Relaxed structures: P213 OsSi(110) on Fd-3m Ge(110)

2 cells of OsSi(110) on 3 of Ge(110), with [1-10] along [1-1-2]; the film is strained by +3.3% and +3.3% in the plane and −1.9% along its normal. The learned potential PET-MAD placed the film on the substrate, for up to three pairs of terminations. DFT then relaxed up to 6 Å on each side of the interface, with the rest of the substrate held and the rest of the film rigid, and the same atoms of each slab alone.

The interface (66 Ge, 6 H, 56 Os and 56 Si atoms), relaxed in r2SCAN+rVV10:
184
Lattice="4.0008 5.658 0 -8.0016 5.658 0 0 0 60.48" pbc="T T F"
H 0.011 1.942 7.797
H -6 5.136 7.793
H -1.999 5.136 7.793
H 2.002 5.136 7.793
H -3.99 7.6 7.797
H 0.011 7.6 7.797
Ge -3.997 2.852 9.038
Ge 0.004 2.852 9.038
Ge -1.997 4.229 9.038
Ge 2.004 4.229 9.038
Ge -3.997 8.509 9.038
Ge -1.997 9.887 9.038
Ge 0.004 1.418 11.009
Ge -5.998 5.659 11.01
Ge -1.997 5.659 11.01
Ge 2.004 5.659 11.01
Ge -3.997 7.076 11.009
Ge 0.004 7.076 11.009
Ge -3.999 2.829 13.012
Ge 0.002 2.829 13.012
Ge -5.999 4.246 13.012
Ge -1.998 4.246 13.012
Ge 2.003 4.246 13.012
Ge -3.999 8.487 13.012
Ge 0 1.415 15.013
Ge -6.001 5.658 15.013
Ge -2 5.658 15.013
Ge 2 5.658 15.013
Ge -4.001 7.072 15.013
Ge 0 7.072 15.013
Ge -4.001 2.829 17.013
Ge 0 2.829 17.013
Ge -6.001 4.244 17.013
Ge -2 4.244 17.013
Ge 2 4.244 17.013
Ge -4.001 8.487 17.013
Ge 0 1.415 19.014
Ge -6.001 5.658 19.014
Ge -2 5.658 19.014
Ge 2 5.658 19.014
Ge -4.001 7.072 19.014
Ge 0 7.072 19.014
Ge -4.001 2.829 21.014
Ge 0 2.829 21.014
Ge -6.001 4.244 21.014
Ge -2 4.244 21.014
Ge 2 4.244 21.014
Ge -4.001 8.487 21.014
Ge 0 1.415 23.014
Ge -6.001 5.658 23.014
Ge -2 5.658 23.014
Ge 2 5.658 23.014
Ge -4.001 7.072 23.014
Ge 0 7.072 23.014
Ge -0.003 2.978 24.851
Ge -1.997 9.828 24.944
Ge -2.033 4.271 25.023
Ge 0.008 8.476 25.01
Ge 2.052 4.276 25.053
Ge -3.991 8.405 25.125
Ge 0.022 1.451 26.652
Ge -6.03 5.687 26.812
Ge 1.988 5.761 27.026
Ge -0.097 7.072 27.015
Ge -1.93 5.479 27.15
Ge -3.906 6.961 27.225
Ge 0.411 2.536 28.751
Ge -3.162 10.649 28.82
Ge 2.242 4.367 29.121
Ge -1.429 4.179 29.273
Ge -0.072 7.486 29.438
Ge -3.631 8.132 29.479
Si -5.512 4.239 30.242
Si -1.843 1.308 30.285
Os 0.528 0.902 30.788
Os -3.316 3.747 30.848
Si -3.309 6.042 31.025
Si 0.667 3.215 31.194
Os -1.734 7.81 31.443
Os 2.178 4.971 31.609
Os -0.909 4.968 31.718
Os -4.816 7.803 31.681
Si -3.711 9.868 32.419
Os -1.417 2.124 32.506
Os -5.438 5 32.474
Si 0.318 6.955 32.459
Si -2.649 4.12 33.125
Si -6.698 6.992 33.052
Si 0.335 4.204 33.591
Si -3.676 7.018 33.585
Os -1.357 6.532 34.149
Si -1.373 8.922 34.135
Si 2.641 6.068 34.173
Os -5.35 9.32 34.171
Os 0.162 2.191 34.95
Os -3.849 5.022 34.943
Os -2.828 2.211 35.005
Os -6.833 5.041 34.997
Si -1.675 4.239 35.795
Os 0.595 5.032 35.778
Si -5.676 7.068 35.795
Os -3.406 7.861 35.778
Si -0.639 7.049 36.365
Si -4.64 9.878 36.365
Si -1.668 1.353 36.871
Si -5.669 4.182 36.871
Si 0.637 3.262 37.436
Si -3.363 6.091 37.436
Os -3.354 3.688 37.455
Os -7.355 6.516 37.455
Os 2.161 5.012 38.232
Os -1.84 7.841 38.232
Os -0.815 5.043 38.294
Os -4.816 7.872 38.294
Os -1.406 2.203 39.07
Os -5.406 5.032 39.07
Si 0.326 7.068 39.087
Si -3.675 9.897 39.087
Si -2.639 4.22 39.657
Si -6.64 7.049 39.657
Si 0.333 4.182 40.163
Si -3.668 7.011 40.163
Si 2.638 6.091 40.728
Os -1.354 6.516 40.748
Si -1.363 8.92 40.728
Os -5.355 9.345 40.748
Os 0.161 2.183 41.524
Os -3.84 5.012 41.524
Os -2.815 2.214 41.586
Os -6.816 5.043 41.586
Si -1.675 4.239 42.38
Os 0.595 5.032 42.363
Si -5.676 7.068 42.38
Os -3.406 7.861 42.363
Si -0.639 7.049 42.95
Si -4.64 9.878 42.95
Si -1.668 1.353 43.456
Si -5.669 4.182 43.456
Si 0.637 3.262 44.02
Os -3.354 3.688 44.04
Si -3.363 6.091 44.02
Os -7.355 6.516 44.04
Os 2.161 5.012 44.816
Os -1.84 7.841 44.816
Os -0.815 5.043 44.878
Os -4.816 7.872 44.878
Os -1.406 2.203 45.655
Os -5.406 5.032 45.655
Si 0.326 7.068 45.672
Si -3.675 9.897 45.672
Si -2.639 4.22 46.242
Si -6.64 7.049 46.242
Si 0.333 4.182 46.748
Si -3.668 7.011 46.748
Si 2.638 6.091 47.313
Os -1.354 6.516 47.332
Si -1.363 8.92 47.313
Os -5.355 9.345 47.332
Os 0.161 2.205 48.096
Os -3.84 5.034 48.096
Os -2.824 2.243 48.152
Os -6.825 5.072 48.152
Os 0.631 5.023 48.935
Os -3.37 7.852 48.935
Si -1.65 4.329 48.951
Si -5.651 7.158 48.951
Si -0.658 7.054 49.533
Si -4.659 9.883 49.533
Si -1.569 1.481 49.962
Si -5.57 4.31 49.962
Os -3.307 3.727 50.571
Os -7.307 6.556 50.571
Si 0.71 3.403 50.831
Si -3.291 6.232 50.831
Os -0.844 5.221 51.368
Os 2.245 5.235 51.36
Os -4.845 8.05 51.368
Os -1.756 8.064 51.36
Os -1.283 2.336 52.105
Os -5.284 5.165 52.105
Si 0.467 7.109 52.092
Si -3.534 9.938 52.092
Si -2.605 4.328 52.734
Si -6.605 7.157 52.734

The strained slab of P213 OsSi(110) alone (56 Os and 56 Si atoms), relaxed in r2SCAN+rVV10:
112
Lattice="4.0008 5.658 0 -8.0016 5.658 0 0 0 35.84" pbc="T T F"
Si -1.565 9.545 6.711
Si -1.859 1.487 6.761
Si 0.66 3.215 7.357
Os -3.352 3.508 7.407
Si -3.39 5.911 7.381
Os 0.479 0.876 7.489
Os 1.987 5.057 8.132
Os -2.074 7.745 8.145
Os -0.981 4.939 8.156
Os -5.041 7.738 8.157
Si -3.785 9.791 8.524
Si 0.242 6.976 8.671
Os -5.51 4.972 8.849
Os -1.46 2.167 8.999
Si -2.712 4.142 9.561
Si -6.729 6.958 9.591
Si 0.335 4.218 9.959
Si -3.67 7.046 9.959
Si -1.438 8.908 10.516
Si 2.597 6.08 10.584
Os -1.325 6.509 10.58
Os -5.322 9.361 10.556
Os -2.828 2.264 11.447
Os 0.153 2.251 11.396
Os -6.834 5.094 11.409
Os -3.886 5.056 11.351
Si -1.654 4.288 12.196
Os 0.616 5.08 12.178
Si -5.655 7.117 12.196
Os -3.385 7.909 12.178
Si -0.618 7.097 12.765
Si -4.619 9.926 12.765
Si -1.647 1.402 13.271
Si -5.648 4.231 13.271
Si 0.658 3.31 13.836
Si -3.342 6.139 13.836
Os -3.333 3.736 13.856
Os -7.334 6.565 13.856
Os 2.182 5.061 14.632
Os -1.819 7.89 14.632
Os -0.794 5.091 14.694
Os -4.795 7.92 14.694
Os -1.385 2.251 15.471
Os -5.385 5.08 15.471
Si 0.346 7.117 15.488
Si -3.654 9.946 15.488
Si -2.619 4.268 16.058
Si -6.619 7.097 16.058
Si 0.353 4.231 16.564
Si -3.647 7.06 16.564
Si 2.659 6.139 17.128
Os -1.333 6.565 17.148
Si -1.342 8.968 17.128
Os -5.334 9.394 17.148
Os 0.182 2.232 17.924
Os -3.819 5.061 17.924
Os -2.794 2.262 17.986
Os -6.795 5.091 17.986
Si -1.654 4.288 18.78
Os 0.616 5.08 18.763
Si -5.655 7.117 18.78
Os -3.385 7.909 18.763
Si -0.618 7.097 19.35
Si -4.619 9.926 19.35
Si -1.647 1.402 19.856
Si -5.648 4.231 19.856
Si 0.658 3.31 20.421
Os -3.333 3.736 20.441
Si -3.342 6.139 20.421
Os -7.334 6.565 20.441
Os 2.182 5.061 21.217
Os -1.819 7.89 21.217
Os -0.794 5.091 21.279
Os -4.795 7.92 21.279
Os -1.385 2.251 22.055
Os -5.385 5.08 22.055
Si 0.346 7.117 22.073
Si -3.654 9.946 22.073
Si -2.619 4.268 22.642
Si -6.619 7.097 22.642
Si 0.353 4.231 23.148
Si -3.647 7.06 23.148
Si 2.659 6.139 23.713
Os -1.333 6.565 23.733
Si -1.342 8.968 23.713
Os -5.334 9.394 23.733
Os 0.182 2.253 24.496
Os -3.819 5.082 24.496
Os -2.803 2.291 24.552
Os -6.804 5.12 24.552
Os 0.652 5.071 25.335
Os -3.349 7.9 25.335
Si -1.629 4.377 25.351
Si -5.63 7.206 25.351
Si -0.637 7.102 25.934
Si -4.638 9.931 25.934
Si -1.549 1.529 26.362
Si -5.55 4.358 26.362
Os -3.286 3.775 26.971
Os -7.287 6.604 26.971
Si 0.731 3.451 27.231
Si -3.27 6.28 27.231
Os -0.823 5.27 27.768
Os 2.266 5.283 27.761
Os -4.824 8.099 27.768
Os -1.735 8.112 27.761
Os -1.262 2.385 28.506
Os -5.263 5.213 28.506
Si 0.488 7.157 28.493
Si -3.513 9.986 28.493
Si -2.584 4.376 29.135
Si -6.585 7.205 29.135
